Relaxed structures from a DFT study of these cases:
- bis(cyclopentadienyl)ruthenium adsorbed on β-Si3N4(0001) with 6.0 OH and 6.0 NH per nm²
- the reaction O-H* + RuCp2 → O-Ru(C5H5)* + CpH (RuCp2 = bis(cyclopentadienyl)ruthenium) on β-Si3N4(0001) with 6.0 OH and 6.0 NH per nm²
- the reaction N-H* + RuCp2 → N-Ru(C5H5)* + CpH (RuCp2 = bis(cyclopentadienyl)ruthenium) on β-Si3N4(0001) with 6.0 OH and 6.0 NH per nm²

They can include metastable forms and reference structures, such as a clean host or a free molecule. Learned potentials proposed many of the starting structures, and made any amorphous part.

A slab (C10H46N60O9RuSi45), relaxed in r2SCAN+rVV10 with the first 60 atoms held:
171
Lattice="13.1581 0 0 -6.5791 11.3953 0 0 0 30" pbc="T T F"
H 10.907 0.976 6
H 6.859 1.361 6
H 1.971 1.461 6
H 4.328 4.775 6
H 0.28 5.159 6
H 8.55 5.26 6
H -2.251 8.573 6
H 6.859 8.958 6
H 1.971 9.058 6
H 4.546 1.866 6.36
H -0.657 2.727 6.36
H 9.268 3.005 6.359
H -2.033 5.664 6.36
H 5.922 6.525 6.36
H 2.69 6.803 6.359
H 4.546 9.463 6.36
H -0.657 10.323 6.36
H -3.89 10.602 6.359
N 8.772 0 7.197
Si 10.487 0.212 7.197
Si 7.731 1.378 7.197
Si 1.52 2.207 7.197
N -0.203 2.392 7.197
N 4.609 2.426 7.197
N 8.752 2.779 7.197
N 2.193 3.798 7.197
Si 3.908 4.011 7.197
Si 1.152 5.177 7.197
Si 8.099 6.006 7.197
N -1.97 6.225 7.197
N 6.376 6.19 7.197
N 2.173 6.577 7.197
N -4.386 7.597 7.197
Si -2.672 7.809 7.197
Si 7.731 8.975 7.197
Si 1.52 9.804 7.197
N -0.203 9.989 7.197
N 4.609 10.023 7.197
N -4.406 10.375 7.197
N 4.386 0 8.649
N 10.985 1.02 8.649
N 1.97 1.372 8.649
N 6.782 1.406 8.649
Si 5.059 1.591 8.649
Si -1.152 2.42 8.649
Si 9.251 3.586 8.649
N -2.193 3.798 8.649
N 4.406 4.818 8.649
N 0.203 5.205 8.649
N 8.549 5.171 8.649
Si -1.52 5.39 8.649
Si 5.427 6.218 8.649
Si 2.672 7.384 8.649
N 4.386 7.597 8.649
N -2.173 8.617 8.649
N 1.97 8.969 8.649
N 6.782 9.003 8.649
Si 5.059 9.188 8.649
Si -1.152 10.017 8.649
Si -3.908 11.183 8.649
N 8.771 0 10.12
Si 10.492 0.198 10.098
Si 7.739 1.391 10.098
Si 1.506 2.209 10.099
N -0.22 2.397 10.099
N 4.613 2.407 10.102
N 8.765 2.79 10.098
N 2.193 3.799 10.117
Si 3.914 3.996 10.099
Si 1.162 5.189 10.097
Si 8.084 6.009 10.097
N -1.967 6.208 10.098
N 6.358 6.195 10.1
N 2.188 6.589 10.1
N -4.386 7.597 10.118
Si -2.666 7.797 10.098
Si 7.74 8.988 10.098
Si 1.503 9.806 10.097
N -0.222 9.994 10.102
N 4.614 10.005 10.1
N -4.393 10.39 10.102
N 10.995 0.994 11.549
N 6.799 1.429 11.55
N 4.417 4.792 11.55
N 0.22 5.231 11.547
N 8.52 5.173 11.548
N 1.947 8.973 11.546
N 6.8 9.021 11.549
N 1.943 1.379 11.553
Si 5.077 1.586 11.568
Si -1.167 2.405 11.56
Si 9.245 3.605 11.559
Si -1.5 5.385 11.559
Si 5.415 6.202 11.564
Si 2.667 7.403 11.562
N -2.163 8.59 11.551
Si 5.08 9.184 11.564
Si -1.164 10 11.57
Si -3.917 11.202 11.57
N -2.193 3.799 11.656
N 4.388 7.597 11.664
N -2.194 11.394 11.671
Si 10.473 0.221 13.017
Si 7.735 1.36 13.013
Si 1.528 2.223 13.016
N -0.174 2.423 12.966
N 4.566 2.444 12.974
N 8.765 2.732 12.964
Si 3.887 4.02 13.016
Si 1.151 5.162 13.014
Si 8.115 6.013 13.015
N -2.013 6.237 12.966
N 6.411 6.214 12.971
N 2.18 6.536 12.97
Si -2.688 7.813 13.014
Si 7.732 8.954 13.016
Si 1.541 9.812 13.013
N -0.161 10.007 12.97
N 4.572 10.042 12.97
N -4.412 10.332 12.969
N 8.775 -0.001 13.148
N 2.19 3.804 13.133
N 8.771 7.593 13.139
H 4.104 1.829 13.646
H 9.534 2.642 13.627
H -0.481 3.134 13.631
H -2.481 5.616 13.627
H 2.952 6.436 13.629
H 6.107 6.928 13.633
H 4.112 9.421 13.636
H -3.673 10.286 13.669
H -0.471 10.685 13.665
H 6.025 1.965 14.232
H 8.45 4.234 14.246
H 5.261 5.2 14.247
H -0.565 5.757 14.232
H 1.889 8.031 14.236
O 10.925 1.089 14.323
O 6.764 1.341 14.32
O 2.043 1.444 14.346
H 11.842 1.399 14.257
O 4.344 4.889 14.321
O 0.169 5.128 14.318
O 8.64 5.183 14.319
O -2.253 8.652 14.339
O 6.757 8.904 14.325
O 2.073 8.981 14.314
H 6.038 9.553 14.272
H 1.846 0.5 14.392
H -1.334 8.951 14.364
H -2.062 11.307 14.866
C 4.212 0.034 15.894
H -3.517 9.55 16.311
H 1.423 10.739 16.267
H 5.074 2.035 16.443
H 0.135 8.379 16.504
C 4.504 1.162 16.721
C -3.151 10.504 16.655
C 0.91 10.381 17.146
C 0.222 9.135 17.269
Ru -1.195 10.766 17.583
C 3.909 0.93 17.997
C -3.331 11.061 17.957
C 0.806 11.064 18.395
H 7.8 0.638 18.622
C -0.307 9.048 18.593
H 3.956 1.595 18.846
H -3.871 10.602 18.77
H -0.876 8.225 18.997
C 0.057 10.241 19.29
H -0.193 10.479 20.312

A slab (C5H40N60O9RuSi45), relaxed in r2SCAN+rVV10 with the first 60 atoms held:
160
Lattice="13.1581 0 0 -6.5791 11.3953 0 0 0 30" pbc="T T F"
H 10.907 0.976 6
H 6.859 1.361 6
H 1.971 1.461 6
H 4.328 4.775 6
H 0.28 5.159 6
H 8.55 5.26 6
H -2.251 8.573 6
H 6.859 8.958 6
H 1.971 9.058 6
H 4.546 1.866 6.36
H -0.657 2.727 6.36
H 9.269 3.005 6.359
H -2.033 5.664 6.36
H 5.922 6.525 6.36
H 2.689 6.803 6.359
H 4.546 9.463 6.36
H -0.657 10.323 6.36
H -3.89 10.602 6.359
N 8.772 0 7.197
Si 10.487 0.212 7.197
Si 7.731 1.379 7.197
Si 1.52 2.207 7.197
N -0.203 2.392 7.197
N 4.609 2.426 7.197
N 8.752 2.779 7.197
N 2.193 3.798 7.197
Si 3.908 4.011 7.197
Si 1.152 5.177 7.197
Si 8.099 6.006 7.197
N -1.97 6.225 7.197
N 6.376 6.191 7.197
N 2.173 6.577 7.197
N -4.386 7.597 7.197
Si -2.672 7.809 7.197
Si 7.731 8.975 7.197
Si 1.52 9.804 7.197
N -0.203 9.989 7.197
N 4.609 10.023 7.197
N -4.406 10.375 7.197
N 4.386 0 8.649
N 10.985 1.02 8.649
N 1.97 1.372 8.649
N 6.783 1.406 8.649
Si 5.059 1.591 8.649
Si -1.152 2.42 8.649
Si 9.251 3.586 8.649
N -2.193 3.799 8.649
N 4.406 4.818 8.649
N 0.203 5.205 8.649
N 8.549 5.171 8.649
Si -1.52 5.389 8.649
Si 5.427 6.218 8.649
Si 2.672 7.384 8.649
N 4.386 7.597 8.649
N -2.173 8.617 8.649
N 1.97 8.969 8.649
N 6.782 9.003 8.649
Si 5.059 9.188 8.649
Si -1.152 10.017 8.649
Si -3.908 11.183 8.649
N 8.772 0 10.123
Si 10.493 0.198 10.098
Si 7.74 1.39 10.098
Si 1.509 2.212 10.1
N -0.219 2.395 10.1
N 4.616 2.412 10.098
N 8.767 2.79 10.099
N 2.193 3.803 10.115
Si 3.913 3.999 10.097
Si 1.16 5.191 10.097
Si 8.084 6.007 10.099
N -1.968 6.206 10.097
N 6.358 6.193 10.099
N 2.185 6.592 10.1
N -4.384 7.595 10.121
Si -2.665 7.795 10.099
Si 7.74 8.984 10.098
Si 1.502 9.806 10.098
N -0.222 9.995 10.1
N 4.614 10.005 10.1
N -4.397 10.389 10.099
N 4.417 4.793 11.549
N 0.217 5.232 11.546
N 6.796 8.992 11.544
N 10.995 0.993 11.551
N 1.959 1.39 11.552
N 6.8 1.431 11.551
Si 5.076 1.587 11.559
Si -1.16 2.403 11.565
Si 9.248 3.603 11.561
N 8.518 5.169 11.551
Si -1.504 5.387 11.561
Si 5.414 6.204 11.562
Si 2.663 7.405 11.563
N -2.16 8.588 11.552
N 1.939 8.975 11.552
Si 5.081 9.179 11.561
Si -1.174 10.004 11.561
Si -3.922 11.203 11.566
N 4.384 0.004 11.656
N -2.19 3.796 11.661
N 4.382 7.594 11.663
N -4.427 10.317 12.925
Si 10.474 0.217 13.017
Si 7.735 1.363 13.014
Si 1.54 2.212 13.025
N -0.165 2.418 12.974
N 4.569 2.445 12.969
N 8.767 2.732 12.97
Si 3.886 4.021 13.013
Si 1.149 5.162 13.011
Si 8.113 6.009 13.02
N -2.023 6.24 12.962
N 6.407 6.214 12.973
N 2.173 6.541 12.974
Si -2.695 7.825 13.022
Si 7.732 8.954 13.013
Si 1.534 9.817 13.017
N -0.171 10.023 12.968
N 4.567 10.037 12.965
N 2.19 3.808 13.126
N 8.772 0.002 13.155
N 8.768 7.587 13.157
H 4.12 1.818 13.64
H 9.545 2.63 13.623
H -0.469 3.138 13.63
H -2.488 5.618 13.623
H 2.947 6.439 13.629
H 6.11 6.939 13.626
H 4.122 9.414 13.637
H -0.478 10.758 13.604
H -3.931 10.557 13.779
H 11.864 1.385 14.23
H 5.998 1.962 14.189
H 8.453 4.216 14.221
H 5.264 5.208 14.221
H -0.569 5.758 14.224
H 1.865 8.03 14.229
H -1.281 8.983 14.194
O 10.944 1.082 14.321
O 6.742 1.345 14.316
O 2.022 1.406 14.341
O 4.353 4.883 14.32
O 0.164 5.126 14.314
O 8.626 5.167 14.322
O -2.183 8.646 14.336
O 6.762 8.916 14.33
O 2.042 8.981 14.324
H 6.062 9.585 14.276
H -1.182 10.97 15.719
Ru 2.833 0.803 15.958
C -1.93 11.253 16.442
H -3.257 9.457 16.549
H 5.24 1.963 16.941
C -3.02 10.449 16.902
C 4.574 1.128 17.099
C -3.758 11.218 17.851
C 3.443 1.1 17.971
H -4.671 10.912 18.338
H 3.085 1.925 18.568

A slab (C5H40N60O9RuSi45), relaxed in r2SCAN+rVV10 with the first 60 atoms held:
160
Lattice="13.1581 0 0 -6.5791 11.3953 0 0 0 30" pbc="T T F"
H 10.907 0.976 6
H 6.859 1.361 6
H 1.971 1.461 6
H 4.328 4.775 6
H 0.28 5.159 6
H 8.55 5.26 6
H -2.251 8.573 6
H 6.859 8.958 6
H 1.971 9.058 6
H 4.546 1.866 6.36
H -0.657 2.727 6.36
H 9.268 3.005 6.359
H -2.033 5.664 6.36
H 5.922 6.525 6.36
H 2.69 6.803 6.359
H 4.546 9.463 6.36
H -0.657 10.323 6.36
H -3.89 10.602 6.359
N 8.772 0 7.197
Si 10.487 0.212 7.197
Si 7.731 1.378 7.197
Si 1.52 2.207 7.197
N -0.203 2.392 7.197
N 4.609 2.426 7.197
N 8.752 2.779 7.197
N 2.193 3.798 7.197
Si 3.908 4.011 7.197
Si 1.152 5.177 7.197
Si 8.099 6.006 7.197
N -1.97 6.225 7.197
N 6.376 6.19 7.197
N 2.173 6.577 7.197
N -4.386 7.597 7.197
Si -2.672 7.809 7.197
Si 7.731 8.975 7.197
Si 1.52 9.804 7.197
N -0.203 9.989 7.197
N 4.609 10.023 7.197
N -4.406 10.375 7.197
N 4.386 0 8.649
N 10.985 1.02 8.649
N 1.97 1.372 8.649
N 6.782 1.406 8.649
Si 5.059 1.591 8.649
Si -1.152 2.42 8.649
Si 9.251 3.586 8.649
N -2.193 3.798 8.649
N 4.406 4.818 8.649
N 0.203 5.205 8.649
N 8.549 5.171 8.649
Si -1.52 5.39 8.649
Si 5.427 6.218 8.649
Si 2.672 7.384 8.649
N 4.386 7.597 8.649
N -2.173 8.617 8.649
N 1.97 8.969 8.649
N 6.782 9.003 8.649
Si 5.059 9.188 8.649
Si -1.152 10.017 8.649
Si -3.908 11.183 8.649
N 8.77 0.003 10.122
Si 10.492 0.198 10.097
Si 7.736 1.393 10.099
Si 1.509 2.195 10.107
N -0.221 2.395 10.1
N 4.614 2.413 10.096
N 8.759 2.795 10.101
N 2.19 3.794 10.121
Si 3.91 3.998 10.097
Si 1.161 5.186 10.097
Si 8.081 6.011 10.097
N -1.974 6.206 10.092
N 6.356 6.195 10.099
N 2.186 6.59 10.1
N -4.388 7.599 10.123
Si -2.672 7.795 10.082
Si 7.742 9.002 10.105
Si 1.505 9.81 10.096
N -0.218 10.002 10.097
N 4.61 10.005 10.099
N -4.387 10.395 10.122
N 10.988 0.996 11.549
N 4.415 4.798 11.546
N 0.212 5.239 11.543
Si -1.508 5.381 11.548
N -2.152 8.593 11.523
Si -1.175 10.021 11.546
N 1.944 1.372 11.564
N 6.792 1.431 11.551
Si 5.065 1.589 11.56
Si -1.172 2.407 11.556
Si 9.235 3.61 11.562
N 8.513 5.18 11.554
Si 5.413 6.208 11.56
Si 2.664 7.408 11.561
N 1.932 8.976 11.551
N 6.799 9.018 11.551
Si 5.085 9.184 11.561
N 4.384 0.007 11.656
N 10.956 3.798 11.651
N 4.382 7.601 11.66
Si -3.93 11.166 11.657
N -2.037 6.236 12.945
Si 10.46 0.223 13.013
Si 7.722 1.369 13.016
Si 1.521 2.242 13.002
N -0.185 2.439 12.965
N 4.556 2.449 12.969
N 8.753 2.74 12.973
Si 3.88 4.029 13.01
Si 1.142 5.178 13.01
Si 8.103 6.026 13.019
N 6.4 6.223 12.975
N 2.172 6.552 12.974
Si -2.709 7.811 12.952
Si 7.748 9.021 13.03
Si 1.529 9.816 13.017
N -0.188 10.018 12.98
N 4.548 10.04 12.962
N 2.181 3.825 13.124
N -4.363 10.335 13.075
N 8.758 0.005 13.151
N -4.393 7.61 13.165
H 4.059 1.828 13.61
H 9.528 2.642 13.629
H -0.486 3.165 13.616
H -2.514 5.619 13.602
H 2.95 6.436 13.624
H 6.117 6.978 13.603
H 4.08 9.415 13.617
H -0.461 10.791 13.593
H -1.201 9.06 13.962
H 11.842 1.424 14.198
H 5.98 1.946 14.198
H 8.444 4.242 14.24
H 5.252 5.235 14.207
H -0.581 5.775 14.217
H 1.873 8.027 14.219
O -2.075 8.647 14.23
H 5.971 9.531 14.195
H 2.006 0.499 14.277
O 10.934 1.092 14.312
O 6.726 1.33 14.311
O 2.043 1.479 14.329
O 4.344 4.9 14.312
O 0.153 5.145 14.309
O 8.631 5.192 14.322
O 6.692 8.886 14.286
O 2.035 8.981 14.323
Ru -3.457 10.024 15.134
H 0.932 0.131 16.307
H 3.423 1.15 16.428
C -4.745 10.978 16.533
C 3.155 0.121 16.615
H 7.707 8.861 16.722
C -4.641 9.572 16.787
C -2.516 10.458 16.98
C -3.272 9.261 17.097
H -1.448 10.558 17.102
H -2.879 8.275 17.295

A slab (C5H40N60O9RuSi45), relaxed in r2SCAN+rVV10 with the first 60 atoms held:
160
Lattice="13.1581 0 0 -6.5791 11.3953 0 0 0 30" pbc="T T F"
H 10.907 0.976 6
H 6.859 1.361 6
H 1.971 1.461 6
H 4.328 4.775 6
H 0.28 5.159 6
H 8.55 5.26 6
H -2.251 8.573 6
H 6.859 8.958 6
H 1.971 9.058 6
H 4.546 1.866 6.36
H -0.657 2.727 6.36
H 9.268 3.005 6.359
H -2.033 5.664 6.36
H 5.922 6.525 6.36
H 2.69 6.803 6.359
H 4.546 9.463 6.36
H -0.657 10.323 6.36
H -3.89 10.602 6.359
N 8.772 0 7.197
Si 10.487 0.212 7.197
Si 7.731 1.378 7.197
Si 1.52 2.207 7.197
N -0.203 2.392 7.197
N 4.609 2.426 7.197
N 8.752 2.779 7.197
N 2.193 3.798 7.197
Si 3.908 4.011 7.197
Si 1.152 5.177 7.197
Si 8.099 6.006 7.197
N -1.97 6.225 7.197
N 6.376 6.19 7.197
N 2.173 6.577 7.197
N -4.386 7.597 7.197
Si -2.672 7.809 7.197
Si 7.731 8.975 7.197
Si 1.52 9.804 7.197
N -0.203 9.989 7.197
N 4.609 10.023 7.197
N -4.406 10.375 7.197
N 4.386 0 8.649
N 10.985 1.02 8.649
N 1.97 1.372 8.649
N 6.782 1.406 8.649
Si 5.059 1.591 8.649
Si -1.152 2.42 8.649
Si 9.251 3.586 8.649
N -2.193 3.798 8.649
N 4.406 4.818 8.649
N 0.203 5.205 8.649
N 8.549 5.171 8.649
Si -1.52 5.39 8.649
Si 5.427 6.218 8.649
Si 2.672 7.384 8.649
N 4.386 7.597 8.649
N -2.173 8.617 8.649
N 1.97 8.969 8.649
N 6.782 9.003 8.649
Si 5.059 9.188 8.649
Si -1.152 10.017 8.649
Si -3.908 11.183 8.649
N 8.772 0 10.123
Si 10.493 0.198 10.099
Si 7.74 1.39 10.098
Si 1.509 2.212 10.101
N -0.219 2.395 10.101
N 4.615 2.412 10.098
N 8.767 2.79 10.099
N 2.193 3.803 10.115
Si 3.913 3.999 10.097
Si 1.16 5.191 10.097
Si 8.084 6.007 10.099
N -1.968 6.206 10.098
N 6.358 6.193 10.1
N 2.185 6.592 10.101
N -4.384 7.595 10.12
Si -2.665 7.795 10.1
Si 7.739 8.984 10.098
Si 1.502 9.806 10.098
N -0.223 9.995 10.1
N 4.614 10.005 10.101
N -4.398 10.389 10.1
N 4.417 4.794 11.549
N 0.217 5.232 11.547
N 6.795 8.992 11.544
N 10.995 0.993 11.551
N 1.959 1.39 11.553
N 6.8 1.43 11.551
Si 5.075 1.587 11.559
Si -1.16 2.402 11.566
Si 9.248 3.603 11.561
N 8.518 5.169 11.551
Si -1.504 5.386 11.561
Si 5.414 6.204 11.562
Si 2.663 7.405 11.564
N -2.16 8.588 11.552
N 1.938 8.974 11.552
Si 5.081 9.179 11.562
Si -1.174 10.005 11.561
Si -3.922 11.203 11.567
N 4.383 0.004 11.656
N -2.19 3.796 11.662
N 4.382 7.595 11.664
N -4.428 10.317 12.926
Si 10.473 0.218 13.017
Si 7.734 1.362 13.014
Si 1.541 2.211 13.026
N -0.165 2.417 12.976
N 4.57 2.446 12.969
N 8.766 2.732 12.97
Si 3.886 4.021 13.013
Si 1.149 5.162 13.011
Si 8.113 6.009 13.02
N -2.023 6.24 12.963
N 6.407 6.214 12.974
N 2.173 6.54 12.974
Si -2.695 7.825 13.022
Si 7.732 8.954 13.013
Si 1.533 9.816 13.017
N -0.173 10.024 12.969
N 4.568 10.038 12.965
N 2.19 3.808 13.127
N 8.772 0.001 13.155
N 8.768 7.588 13.158
H 4.122 1.819 13.641
H 9.544 2.63 13.623
H -0.468 3.139 13.63
H -2.489 5.618 13.622
H 2.948 6.439 13.629
H 6.109 6.939 13.627
H 4.123 9.415 13.638
H -0.479 10.759 13.605
H -3.934 10.559 13.781
H 11.858 1.393 14.225
H 6.001 1.963 14.193
H 8.454 4.215 14.219
H 5.264 5.207 14.223
H -0.571 5.757 14.222
H 1.863 8.03 14.23
H -1.282 8.987 14.193
O 10.941 1.084 14.32
O 6.743 1.344 14.317
O 2.025 1.405 14.342
O 4.352 4.883 14.321
O 0.164 5.126 14.314
O 8.627 5.167 14.321
O -2.182 8.645 14.336
O 6.763 8.916 14.331
O 2.04 8.981 14.325
H 6.065 9.587 14.28
H -1.156 11.01 15.746
Ru 2.831 0.791 15.957
H -3.221 9.441 16.494
C -1.925 11.261 16.458
C -3.01 10.428 16.876
H 5.196 1.969 17.017
C 4.543 1.119 17.142
C -3.783 11.164 17.824
C 3.393 1.053 17.987
H -4.702 10.832 18.281
H 3.007 1.858 18.594

A slab (C5H40N60O9RuSi45), relaxed in r2SCAN+rVV10 with the first 60 atoms held:
160
Lattice="13.1581 0 0 -6.5791 11.3953 0 0 0 30" pbc="T T F"
H 10.907 0.976 6
H 6.859 1.361 6
H 1.971 1.461 6
H 4.328 4.775 6
H 0.28 5.159 6
H 8.55 5.26 6
H -2.251 8.573 6
H 6.859 8.958 6
H 1.971 9.058 6
H 4.546 1.866 6.36
H -0.657 2.727 6.36
H 9.268 3.005 6.359
H -2.033 5.664 6.36
H 5.922 6.525 6.36
H 2.69 6.803 6.359
H 4.546 9.463 6.36
H -0.657 10.323 6.36
H -3.89 10.602 6.359
N 8.772 0 7.197
Si 10.487 0.212 7.197
Si 7.731 1.378 7.197
Si 1.52 2.207 7.197
N -0.203 2.392 7.197
N 4.609 2.426 7.197
N 8.752 2.779 7.197
N 2.193 3.798 7.197
Si 3.908 4.011 7.197
Si 1.152 5.177 7.197
Si 8.099 6.006 7.197
N -1.97 6.225 7.197
N 6.376 6.19 7.197
N 2.173 6.577 7.197
N -4.386 7.597 7.197
Si -2.672 7.809 7.197
Si 7.731 8.975 7.197
Si 1.52 9.804 7.197
N -0.203 9.989 7.197
N 4.609 10.023 7.197
N -4.406 10.375 7.197
N 4.386 0 8.649
N 10.985 1.02 8.649
N 1.97 1.372 8.649
N 6.782 1.406 8.649
Si 5.059 1.591 8.649
Si -1.152 2.42 8.649
Si 9.251 3.586 8.649
N -2.193 3.798 8.649
N 4.406 4.818 8.649
N 0.203 5.205 8.649
N 8.549 5.171 8.649
Si -1.52 5.39 8.649
Si 5.427 6.218 8.649
Si 2.672 7.384 8.649
N 4.386 7.597 8.649
N -2.173 8.617 8.649
N 1.97 8.969 8.649
N 6.782 9.003 8.649
Si 5.059 9.188 8.649
Si -1.152 10.017 8.649
Si -3.908 11.183 8.649
N 8.772 0 10.122
Si 10.493 0.198 10.099
Si 7.739 1.391 10.098
Si 1.509 2.212 10.101
N -0.219 2.395 10.1
N 4.615 2.412 10.098
N 8.766 2.79 10.099
N 2.194 3.803 10.114
Si 3.913 3.999 10.097
Si 1.16 5.191 10.097
Si 8.084 6.007 10.099
N -1.968 6.206 10.097
N 6.358 6.193 10.1
N 2.185 6.592 10.101
N -4.384 7.595 10.12
Si -2.665 7.795 10.099
Si 7.739 8.984 10.099
Si 1.502 9.807 10.098
N -0.223 9.996 10.101
N 4.614 10.005 10.101
N -4.398 10.389 10.1
N 4.418 4.793 11.55
N 0.217 5.231 11.546
N 6.795 8.992 11.544
N 10.996 0.993 11.551
N 1.959 1.391 11.553
N 6.799 1.431 11.552
Si 5.075 1.587 11.56
Si -1.16 2.402 11.565
Si 9.247 3.603 11.561
N 8.518 5.169 11.551
Si -1.504 5.385 11.56
Si 5.415 6.204 11.563
Si 2.662 7.405 11.564
N -2.159 8.588 11.552
N 1.938 8.975 11.552
Si 5.081 9.179 11.562
Si -1.174 10.005 11.562
Si -3.923 11.203 11.567
N 4.383 0.004 11.656
N -2.191 3.795 11.66
N 4.382 7.595 11.664
N -4.43 10.32 12.927
Si 10.473 0.218 13.017
Si 7.734 1.362 13.014
Si 1.54 2.212 13.026
N -0.166 2.418 12.974
N 4.569 2.445 12.97
N 8.766 2.731 12.97
Si 3.885 4.021 13.013
Si 1.148 5.162 13.011
Si 8.113 6.01 13.02
N -2.025 6.237 12.96
N 6.408 6.215 12.974
N 2.171 6.541 12.974
Si -2.694 7.823 13.02
Si 7.732 8.955 13.015
Si 1.532 9.817 13.018
N -0.172 10.025 12.97
N 4.568 10.038 12.966
N 2.19 3.809 13.125
N 8.772 0.002 13.155
N 8.769 7.589 13.158
H 4.117 1.819 13.639
H 9.543 2.631 13.624
H -0.468 3.139 13.629
H -2.488 5.615 13.621
H 2.945 6.44 13.63
H 6.109 6.938 13.628
H 4.121 9.415 13.638
H -0.483 10.747 13.62
H -3.953 10.577 13.788
H 11.858 1.396 14.224
H 6.003 1.967 14.196
H 8.452 4.217 14.224
H 5.263 5.205 14.226
H -0.568 5.757 14.228
H 1.863 8.031 14.232
H -1.273 8.984 14.189
O 10.941 1.085 14.319
O 6.744 1.345 14.318
O 2.024 1.408 14.341
O 4.351 4.884 14.321
O 0.164 5.124 14.314
O 8.627 5.168 14.322
O -2.171 8.637 14.333
O 6.761 8.917 14.33
O 2.043 8.982 14.325
H 6.062 9.586 14.275
Ru 2.732 0.808 16.009
H 5.502 0.151 16.076
H -2.889 9.545 16.289
C 4.612 0.152 16.69
C -2.921 10.486 16.818
C 4.163 1.247 17.496
H 4.64 2.212 17.579
C -3.948 10.927 17.706
H -4.839 10.373 17.958
C 2.941 0.858 18.124
H 2.325 1.484 18.751

A slab (C10H46N60O9RuSi45), relaxed in r2SCAN+rVV10 with the first 60 atoms held:
171
Lattice="13.1581 0 0 -6.5791 11.3953 0 0 0 30" pbc="T T F"
H 10.907 0.976 6
H 6.859 1.361 6
H 1.971 1.461 6
H 4.328 4.775 6
H 0.28 5.159 6
H 8.55 5.26 6
H -2.251 8.573 6
H 6.859 8.958 6
H 1.971 9.058 6
H 4.546 1.866 6.36
H -0.657 2.727 6.36
H 9.269 3.005 6.359
H -2.033 5.664 6.36
H 5.922 6.525 6.36
H 2.689 6.803 6.359
H 4.546 9.463 6.36
H -0.657 10.323 6.36
H -3.89 10.602 6.359
N 8.772 0 7.197
Si 10.487 0.212 7.197
Si 7.731 1.379 7.197
Si 1.52 2.207 7.197
N -0.203 2.392 7.197
N 4.609 2.426 7.197
N 8.752 2.779 7.197
N 2.193 3.798 7.197
Si 3.908 4.011 7.197
Si 1.152 5.177 7.197
Si 8.099 6.006 7.197
N -1.97 6.225 7.197
N 6.376 6.191 7.197
N 2.173 6.577 7.197
N -4.386 7.597 7.197
Si -2.672 7.809 7.197
Si 7.731 8.975 7.197
Si 1.52 9.804 7.197
N -0.203 9.989 7.197
N 4.609 10.023 7.197
N -4.406 10.375 7.197
N 4.386 0 8.649
N 10.985 1.02 8.649
N 1.97 1.372 8.649
N 6.783 1.406 8.649
Si 5.059 1.591 8.649
Si -1.152 2.42 8.649
Si 9.251 3.586 8.649
N -2.193 3.799 8.649
N 4.406 4.818 8.649
N 0.203 5.205 8.649
N 8.549 5.171 8.649
Si -1.52 5.389 8.649
Si 5.427 6.218 8.649
Si 2.672 7.384 8.649
N 4.386 7.597 8.649
N -2.173 8.617 8.649
N 1.97 8.969 8.649
N 6.782 9.003 8.649
Si 5.059 9.188 8.649
Si -1.152 10.017 8.649
Si -3.908 11.183 8.649
N 8.772 0 10.119
Si 10.492 0.198 10.097
Si 7.739 1.39 10.098
Si 1.505 2.209 10.098
N -0.22 2.396 10.098
N 4.614 2.407 10.101
N 8.765 2.79 10.098
N 2.193 3.798 10.118
Si 3.914 3.996 10.096
Si 1.162 5.189 10.097
Si 8.084 6.008 10.097
N -1.966 6.207 10.098
N 6.358 6.197 10.099
N 2.186 6.591 10.1
N -4.386 7.597 10.117
Si -2.666 7.796 10.098
Si 7.74 8.988 10.098
Si 1.504 9.806 10.098
N -0.222 9.993 10.102
N 4.614 10.005 10.1
N -4.392 10.389 10.101
N 10.997 0.993 11.548
N 1.943 1.376 11.55
N 4.415 4.796 11.545
N 0.221 5.226 11.547
N 8.519 5.172 11.547
N 1.945 8.976 11.55
N 6.8 1.429 11.551
Si 5.079 1.587 11.568
Si -1.166 2.404 11.56
Si 9.244 3.605 11.56
Si -1.5 5.383 11.559
Si 5.413 6.206 11.562
Si 2.664 7.405 11.564
N -2.164 8.589 11.551
N 6.8 9.026 11.55
Si 5.079 9.186 11.564
Si -1.164 9.999 11.57
Si -3.913 11.201 11.568
N 4.387 0 11.669
N -2.193 3.797 11.655
N 4.385 7.598 11.664
Si 10.471 0.223 13.016
Si 7.734 1.362 13.016
Si 1.533 2.221 13.013
N -0.17 2.424 12.965
N 4.57 2.452 12.969
N 8.763 2.734 12.966
Si 3.889 4.025 13.01
Si 1.15 5.16 13.015
Si 8.114 6.013 13.014
N -2.012 6.233 12.964
N 6.409 6.216 12.97
N 2.174 6.535 12.969
Si -2.688 7.808 13.014
Si 7.734 8.955 13.016
Si 1.537 9.816 13.018
N -0.164 10.007 12.97
N 4.57 10.042 12.972
N -4.399 10.33 12.973
N 8.774 0.002 13.143
N 2.192 3.802 13.142
N 8.77 7.592 13.134
H 9.532 2.644 13.629
H -0.475 3.138 13.627
H -2.472 5.613 13.631
H 2.939 6.451 13.638
H 6.108 6.932 13.63
H 4.104 9.422 13.633
H -3.634 10.242 13.644
H 4.12 1.842 13.652
H -0.493 10.672 13.67
H 11.846 1.405 14.241
H 8.447 4.234 14.245
H 5.264 5.208 14.236
H 6.027 9.555 14.248
H 1.864 0.456 14.282
O 10.93 1.093 14.319
O 6.776 1.334 14.334
O 2.045 1.407 14.327
H 6.056 1.981 14.307
O 4.346 4.898 14.312
O 0.173 5.114 14.322
O 8.636 5.184 14.319
H -0.551 5.756 14.263
H 1.862 8.05 14.276
O -2.261 8.643 14.34
O 6.756 8.918 14.323
O 2.07 8.996 14.325
H -1.346 8.947 14.372
H 4.43 0.18 14.957
C -2.157 11.201 15.97
H 3.581 3.514 16.202
H -4.247 10.402 16.209
C -3.27 10.592 16.628
H 6.512 0.211 16.663
C -1.049 11.214 16.876
H 1.353 2.338 17.149
C 3.462 3.077 17.181
Ru 3.882 0.997 17.692
C 2.277 2.465 17.69
C -2.851 10.232 17.944
H 5.458 3.429 18.136
C -1.485 10.619 18.098
C 4.454 3.039 18.209
H -3.462 9.748 18.69
C 2.535 2.05 19.033
H -0.884 10.48 18.983
C 3.882 2.405 19.354
H 1.835 1.56 19.692
H 4.376 2.23 20.297
